Relaxed surfaces of CsSn7Se8S6 (R-3)

Miller indices refer to the conventional cell with roughly a = 10.0 Å, c = 44.5 Å. A slab's termination, or an adsorbate's site, needn't be the most stable one. Unless it was free, the lattice is the bulk crystal's, which may come from another functional.

A (02-21) slab (10 Cs, 60 S, 80 Se and 70 Sn atoms), relaxed in r2SCAN+rVV10:
220
Lattice="9.9828 0 0 -4.9914 29.8887 0 0 0 40.3738" pbc="T T F"
Se 8.489 4.171 7.738
S 3.06 12.332 7.874
S 4.423 2.034 8.428
S -1.046 10.719 8.437
Sn 6.527 3.006 8.84
Sn 1.099 11.528 9.035
Se 2.054 4.745 9.304
S 6.51 13.39 9.381
Sn -0.007 3.256 9.777
Cs -0.482 7.529 9.776
Sn 4.554 12.065 9.804
Se 7.965 1.313 10.116
S 2.185 9.859 10.406
Se 5.899 9.968 10.45
Sn 3.554 3.022 10.679
S 5.776 4.464 10.697
Sn 7.911 11.738 10.677
Se 0.203 13.195 10.807
Se 0.067 18.311 10.818
Se 4.331 27.586 10.812
Se 1.441 1.373 11.056
Se 0.179 25.338 11.415
Se 5.83 16.204 11.615
Se 9.152 4.506 11.941
Se 3.458 13.041 11.93
Sn 2.31 26.514 11.899
Sn -1.973 17.345 11.967
Se 4.948 1.215 12.302
Sn 7.112 2.749 12.286
S -0.81 9.972 12.397
Sn 1.409 11.236 12.398
Se 3.439 19.148 12.441
S -2.199 28.043 12.363
Cs 4.987 7.155 12.789
Sn -4.235 26.839 12.904
S 2.899 4.191 13.013
Sn 1.384 17.686 13.001
Se 7.237 12.906 13.105
S 3.731 25.016 13.232
Sn 0.775 2.743 13.372
Sn 5.043 11.204 13.416
S -0.598 15.927 13.41
S 8.631 1.249 13.675
Sn -0.761 26.497 13.705
S 1.477 27.92 13.745
Sn 4.962 17.478 13.839
Se -2.731 19.075 13.782
Se 2.62 9.496 13.939
S -2.889 24.994 14.06
Se 2.838 15.841 14.235
S 6.356 4.085 14.317
Cs 4.96 21.957 14.354
Sn 4.233 2.579 14.521
S 0.699 12.603 14.468
Sn -1.449 11.171 14.634
S 2.111 1.142 14.837
S 0.634 18.835 15.098
Se 4.911 28.005 15.073
Se 6.548 9.428 15.219
Se 0.693 24.661 15.312
Sn 2.834 26.273 15.321
Se 0.007 4.166 15.542
Sn -1.428 17.267 15.453
Se 4.25 12.674 15.647
Se 6.356 15.779 15.575
Sn 7.873 2.501 15.814
Se 5.734 0.874 16.004
Sn 2.117 11.09 16.007
Se -1.417 27.743 16.072
Se 4.268 18.874 16.211
Se -0.016 9.481 16.274
Sn -3.571 26.173 16.44
Sn 2.167 17.21 16.581
Se 3.552 4.003 16.712
S 4.299 24.655 16.693
S 7.848 12.488 16.83
Se 0.026 15.583 16.911
Sn 1.395 2.382 17.04
Sn 5.731 11.053 17.171
S 9.28 0.904 17.289
Cs 0.041 21.508 17.26
S -2.115 18.654 17.507
Se 2.138 27.627 17.496
S 3.595 9.583 17.553
Sn -0.038 25.989 17.609
Sn 5.698 17.188 17.772
Se -2.206 24.329 17.871
Se 7.183 3.873 18.026
S 1.399 12.409 18.117
S 3.605 15.709 18.093
Sn 4.991 2.226 18.261
Sn -0.755 10.967 18.359
Se 2.814 0.616 18.485
Cs 5.019 6.698 18.748
S 1.397 18.554 18.694
S -4.279 27.337 18.655
S 7.081 9.501 18.772
Sn 3.612 25.871 18.938
Sn -0.719 17.054 19.045
S 0.723 3.581 19.248
Se 1.442 24.228 19.173
S 7.102 15.636 19.282
Se 4.989 12.512 19.353
Sn 8.6 2.07 19.499
Sn 2.854 10.904 19.628
Se 6.414 0.498 19.797
Se -0.77 27.373 19.84
Se 0.74 9.235 19.899
Se 4.989 18.659 19.944
Sn 2.875 17.003 20.218
Sn -2.875 25.746 20.156
Se 4.994 24.09 20.43
Se 4.251 3.626 20.475
Se 0.77 15.376 20.534
Se -1.422 12.363 20.576
Sn 2.138 1.956 20.746
Sn 6.374 10.791 20.875
Se 0.002 0.349 21.021
S 4.268 9.279 21.126
S 2.881 27.113 21.092
Se -1.442 18.521 21.201
Sn 0.719 25.696 21.329
Sn 6.371 16.879 21.436
S 7.893 3.36 21.602
Cs -0.028 6.162 21.625
S 4.279 15.412 21.719
S -1.397 24.195 21.68
Se 2.177 12.244 21.889
Sn 5.746 1.893 22.015
Sn 0 10.634 22.113
S 3.593 0.451 22.257
Se 7.791 8.988 22.348
S -3.605 27.041 22.281
Se 2.206 18.42 22.503
Sn 4.285 25.561 22.602
S 1.396 3.278 22.821
Sn 0.038 16.761 22.765
Se -2.138 15.122 22.878
S 2.115 24.095 22.866
S 5.694 11.957 23.085
Cs -0.041 21.241 23.114
Sn 9.243 1.808 23.203
Sn 3.596 10.478 23.334
S 7.126 0.373 23.543
Se -0.026 27.166 23.462
Se 1.439 8.858 23.661
S 5.684 18.095 23.681
Sn -2.167 25.539 23.793
Sn 3.571 16.576 23.934
Se 5.008 3.38 24.1
Se 5.715 23.875 24.163
Se 1.417 15.007 24.301
Sn 2.874 1.77 24.367
Se -0.743 11.986 24.37
Sn 7.101 10.36 24.559
Se 0.741 0.186 24.727
Se 4.985 8.694 24.832
Se 3.627 26.97 24.799
Sn 1.428 25.482 24.921
Sn 7.148 16.476 25.052
Se -0.693 18.088 25.062
Se 8.426 3.433 25.154
Se 5.072 14.744 25.301
S -0.634 23.914 25.276
S 2.88 11.718 25.537
Sn 6.44 1.69 25.74
S 4.292 0.258 25.906
Sn 0.759 10.281 25.852
Cs 5.023 20.793 26.02
S -1.365 8.775 26.056
Se -2.838 26.909 26.139
S 2.889 17.755 26.314
Se 2.371 3.365 26.435
Sn 5.021 25.271 26.535
S -1.477 14.829 26.629
Se 2.731 23.674 26.591
S 6.343 11.611 26.699
Sn 0.761 16.252 26.669
Sn -0.052 1.656 26.958
Sn 4.217 10.118 27.002
S 0.598 26.822 26.964
S 6.252 17.734 27.142
Se 2.745 29.843 27.269
S 2.092 8.669 27.361
Sn -1.384 25.063 27.373
Sn 4.235 15.91 27.47
Cs 0.004 5.706 27.584
Se -3.439 23.601 27.933
Sn 3.582 1.625 27.976
S 5.801 2.889 27.977
S 2.199 14.706 28.011
Sn 7.862 10.112 28.088
Se 0.043 11.645 28.071
Se 5.822 8.355 28.433
Sn 1.973 25.404 28.407
Se -3.458 29.708 28.444
Sn -2.31 16.235 28.475
Se 4.153 26.545 28.759
Se -0.179 17.411 28.959
Se 3.55 11.488 29.318
Se 5.651 15.164 29.562
Se -0.067 24.439 29.556
Se -0.203 29.554 29.566
Sn 7.063 1.123 29.697
S -0.785 8.397 29.676
Sn 1.437 9.839 29.695
Se 9.075 2.893 29.924
S 2.806 3.001 29.968
Se 7.009 11.547 30.258
Sn 0.438 0.796 30.57
Cs 5.474 5.331 30.598
Sn 4.998 9.604 30.597
S 3.473 29.359 30.992
Se 2.937 8.116 31.07
Sn 3.893 1.332 31.339
Sn -1.535 9.855 31.534
S 6.037 2.141 31.937
S 0.568 10.827 31.946
S 1.931 0.528 32.499
Se 6.485 8.689 32.635

A (01-12) slab (4 Cs, 24 S, 32 Se and 28 Sn atoms), relaxed in r2SCAN+rVV10:
88
Lattice="9.9828 0 0 0 15.9523 0 0 0 32.9134" pbc="T T F"
Se 8.512 4.508 8.034
S 4.469 2.215 8.084
Sn 6.561 3.061 8.759
Se 5.16 11.101 9.111
Se 9.307 13.441 9.162
Se 7.987 1.077 9.519
Se 2.116 4.575 9.641
Sn 0.027 3.027 9.715
Sn 7.283 12.111 9.907
Se 1.469 0.858 10.444
Sn 3.59 2.537 10.519
S 8.703 10.299 10.759
S 2.787 13.421 10.785
S 5.793 3.947 10.94
Cs 9.84 7.058 10.954
Sn 0.739 12.129 10.957
Se 4.969 0.375 11.61
S 2.079 10.023 11.558
Sn 4.22 11.558 11.642
Sn 7.132 1.863 12.005
Se 9.187 3.649 12.147
S 6.448 12.93 12.076
Se 5.666 9.357 12.671
S 8.648 0.043 12.935
Sn 0.79 1.555 13.033
S 2.912 3.039 13.095
Sn 7.804 10.908 13.127
Se 9.891 12.635 13.37
Cs 4.964 5.808 13.725
S 9.28 8.967 13.975
S 2.128 15.571 14.003
Sn 4.253 1.081 14.12
Sn 1.406 10.496 14.146
S 6.375 2.591 14.345
Se 3.558 12.096 14.266
Se 2.76 8.333 15.005
Se 5.762 14.999 15.082
Sn 7.893 0.66 15.342
Sn 4.95 9.987 15.271
Se 0.018 2.347 15.52
Se 7.124 11.598 15.606
Se 6.422 7.849 16.284
S 9.288 14.666 16.323
Sn 1.4 0.213 16.444
Sn 8.583 9.492 16.47
Se 3.561 1.856 16.63
S 0.695 10.992 16.59
Se 2.859 14.059 17.308
Se 9.965 7.358 17.393
Sn 2.09 9.045 17.572
Sn 5.033 15.671 17.642
Se 4.22 10.658 17.832
Se 7.223 1.373 17.908
S 3.608 7.114 18.568
Se 6.424 13.561 18.647
Sn 5.73 8.624 18.793
Sn 8.576 15.161 18.767
S 0.703 0.738 18.939
S 7.855 10.086 18.911
Cs 5.019 3.898 19.188
Se 0.092 13.022 19.543
S 7.071 6.667 19.818
Sn 2.179 14.75 19.786
Sn 9.193 8.15 19.88
S 1.334 9.663 19.979
Se 4.317 0.348 20.242
Se 0.795 6.057 20.767
S 3.534 12.728 20.837
Sn 2.851 7.842 20.909
Se 5.014 9.331 21.303
Sn 5.762 14.099 21.271
S 7.904 15.634 21.355
Cs 0.143 2.647 21.959
S 4.19 5.758 21.974
Sn 9.244 13.529 21.956
S 7.196 12.236 22.128
S 1.28 15.358 22.154
Sn 6.393 7.168 22.395
Se 8.514 8.847 22.47
Sn 2.7 13.547 23.006
Sn 9.956 6.678 23.199
Se 7.867 5.13 23.272
Se 1.996 8.628 23.395
Se 0.676 12.217 23.751
Se 4.823 14.556 23.802
Sn 3.422 6.644 24.155
S 5.513 7.491 24.829
Se 1.471 5.198 24.879

A (10-11) slab (4 Cs, 24 S, 32 Se and 28 Sn atoms), relaxed in r2SCAN+rVV10 with the first 48 atoms held:
88
Lattice="9.9828 0 0 -4.9914 15.1513 0 0 0 34.7808" pbc="T T F"
Se 2.172 11.969 13.044
S 0.715 2.944 13.141
S 4.277 8.919 13.152
Se -2.172 15.045 13.25
Sn 0 10.484 13.732
Sn 8.588 1.566 13.772
Se 4.241 3.36 14.318
S 5.703 12.052 14.303
Se -2.195 8.979 14.432
Se 6.418 0.139 14.517
Cs 0 6.065 14.588
Sn 3.602 10.714 14.945
Sn 2.132 1.809 15.027
S 7.881 3.401 15.5
Se -0.745 12.439 15.47
Se 0 0.308 15.704
Se 1.445 9.226 15.708
Sn 5.724 2.094 16.228
Sn -2.87 10.955 16.19
S 1.387 3.636 16.716
S 2.884 12.512 16.677
S 3.595 0.761 16.894
Se 4.991 9.421 16.874
Sn -0.738 2.268 17.398
Sn 0.738 11.239 17.383
Se 4.991 4.086 17.907
S -3.595 12.746 17.887
S 7.099 0.995 18.103
S -1.387 9.871 18.065
Sn 2.87 2.552 18.591
Sn 4.259 11.413 18.552
Se 8.538 4.281 19.072
Se 0 13.199 19.077
Se 0.745 1.068 19.311
S 2.102 10.106 19.281
Sn 6.381 2.793 19.836
Sn -2.132 11.698 19.754
Cs 0 7.442 20.192
Se 2.195 4.528 20.348
Se 3.564 13.368 20.264
S 4.28 1.455 20.477
Se 5.742 10.147 20.463
Sn 0 3.023 21.049
Sn 1.394 11.941 21.008
Se -2.819 13.614 21.531
S 5.706 4.588 21.629
S -0.715 10.563 21.64
Se 7.811 1.538 21.737
S -2.082 9.888 8.054
Se 0.069 1.388 9.139
S 3.803 8.364 9.243
Sn 5.91 9.438 9.342
S 1.313 11.046 9.272
Sn -0.678 9.951 10.113
Sn 8.007 0.707 10.472
Se 3.499 2.452 10.462
Se 0.875 14.609 10.535
Se 5.064 11.567 10.569
Sn 2.804 10.083 11.048
S 7.188 8.336 11.097
Sn 1.43 1.266 11.406
Cs 4.609 5.764 11.533
Se 0.772 8.409 11.705
Se 7.257 2.863 11.774
Se -1.548 11.766 11.753
S 4.424 14.849 12.223
Sn 4.982 1.313 12.391
Sn 6.353 10.262 12.632
Sn 3.63 3.245 22.149
Sn 5 12.194 22.39
S 0.568 13.809 22.558
Se 1.548 1.741 23.028
Se 2.725 10.644 23.007
Se -0.772 5.098 23.076
Cs 5.374 7.743 23.247
Sn -1.43 12.241 23.375
Sn 7.179 3.424 23.733
S 2.794 5.171 23.684
Se 4.919 1.94 24.212
Se 4.116 14.049 24.245
Se -3.499 11.055 24.319
Sn 1.975 12.8 24.309
Sn 0.678 3.556 24.668
Sn 4.073 4.069 25.438
S 8.669 2.461 25.509
S 6.18 5.143 25.538
Se -0.069 12.119 25.641
S 2.082 3.619 26.727

A (10-11) slab (6 Cs, 36 S, 48 Se and 42 Sn atoms), relaxed in r2SCAN+rVV10 with the first 46 atoms held:
132
Lattice="9.9828 0 0 -4.9914 15.1513 0 0 0 43.2683" pbc="T T F"
Sn -0.738 2.268 17.398
Sn 0.738 11.239 17.383
Se 4.991 4.086 17.907
S -3.595 12.746 17.887
S 7.099 0.995 18.103
S -1.387 9.871 18.065
Sn 2.87 2.552 18.591
Sn 4.259 11.413 18.552
Se 8.538 4.281 19.072
Se 0 13.199 19.077
Se 0.745 1.068 19.311
S 2.102 10.106 19.281
Sn 6.381 2.793 19.836
Sn -2.132 11.698 19.754
Cs 0 7.442 20.192
Se 2.195 4.528 20.348
Se 3.564 13.368 20.264
S 4.28 1.455 20.477
Se 5.742 10.147 20.463
Sn 0 3.023 21.049
Sn 1.394 11.941 21.008
Se -2.819 13.614 21.531
S 5.706 4.588 21.629
S -0.715 10.563 21.64
Se 7.811 1.538 21.737
Sn 4.991 12.128 22.22
Sn 3.597 3.21 22.26
Se -0.75 5.004 22.806
S 0.711 13.696 22.791
Se 2.796 10.623 22.92
Se 1.427 1.783 23.004
Cs 4.991 7.709 23.076
Sn -1.389 12.358 23.432
Sn 7.123 3.453 23.514
S 2.889 5.045 23.988
Se 4.246 14.084 23.958
Se 4.991 1.952 24.191
Se -3.546 10.87 24.196
Sn 0.732 3.739 24.716
Sn 2.122 12.599 24.678
S 6.379 5.281 25.203
S -2.107 14.156 25.165
S 8.587 2.405 25.381
Se 0 11.065 25.361
Sn 4.254 3.913 25.885
Sn 5.729 12.883 25.871
S -1.952 9.755 8.083
S 3.918 8.346 9.141
Se 0.018 1.232 9.182
S 1.478 11.148 9.228
Sn 6.056 9.331 9.411
Sn -0.486 10.02 10.041
Se 3.413 2.388 10.489
Sn 7.968 0.62 10.552
Se 5.173 11.453 10.611
Se 0.82 14.539 10.557
Sn 2.905 10.006 10.96
S 7.197 8.172 11.2
Cs 4.569 5.733 11.432
Se 0.877 8.284 11.387
Sn 1.345 1.198 11.455
Se -1.539 11.653 11.748
Se 7.194 2.776 11.822
Sn 4.935 1.235 12.338
S 4.361 14.797 12.326
Sn 6.401 10.073 12.706
Se 2.256 11.86 12.926
S 0.619 2.904 13.145
S 4.202 8.845 13.096
Se -2.182 14.94 13.186
Sn 0.052 10.373 13.729
Sn 8.526 1.513 13.911
Se 4.247 3.246 14.213
S 5.694 11.956 14.313
Cs 0.035 6.139 14.407
Se 6.342 0.107 14.48
Se -2.293 8.844 14.637
Sn 3.549 10.634 14.898
Sn 2.154 1.766 15.027
S 7.857 3.403 15.515
Se -0.745 12.387 15.464
Se 0.015 0.282 15.768
Se 1.524 9.141 15.869
Sn 5.687 2.075 16.21
Sn -2.871 10.927 16.211
S 1.382 3.619 16.668
S 2.877 12.483 16.652
S 3.588 0.732 16.898
Se 4.987 9.43 16.897
Se 0.004 5.721 26.371
S 1.404 14.419 26.371
S 2.114 2.669 26.616
S 3.61 11.533 26.601
Sn 7.862 4.225 27.057
Sn -0.696 13.076 27.058
Se 3.467 6.01 27.399
Se 4.976 14.87 27.5
Se 5.736 2.765 27.804
S -2.865 11.748 27.754
Sn 2.837 13.385 28.242
Sn 1.442 4.517 28.37
Se 7.285 6.307 28.631
Se -1.351 15.044 28.788
Cs 4.956 9.013 28.861
S -0.703 3.196 28.955
Se 0.744 11.906 29.055
Sn -3.534 13.639 29.357
Sn 4.939 4.779 29.539
Se 7.174 0.211 30.082
S 4.372 12.247 30.123
S 0.789 6.306 30.172
Se 2.735 3.291 30.342
Sn -1.41 5.078 30.562
S 0.63 0.354 30.943
Sn 0.057 13.916 30.931
Se -2.202 12.375 31.447
Se 6.53 3.499 31.521
Cs 0.423 9.418 31.837
Sn 3.646 13.953 31.813
Se 4.115 6.867 31.881
S -2.205 6.98 32.068
Sn 2.087 5.145 32.309
Se 4.171 0.613 32.712
Se -0.182 3.698 32.657
Sn -2.976 14.531 32.716
Se 1.578 12.763 32.779
Sn 5.477 5.131 33.227
Sn -1.065 5.82 33.858
S 3.514 4.003 34.04
S 1.073 6.806 34.127
Se 4.973 13.92 34.087
S 6.943 5.396 35.185
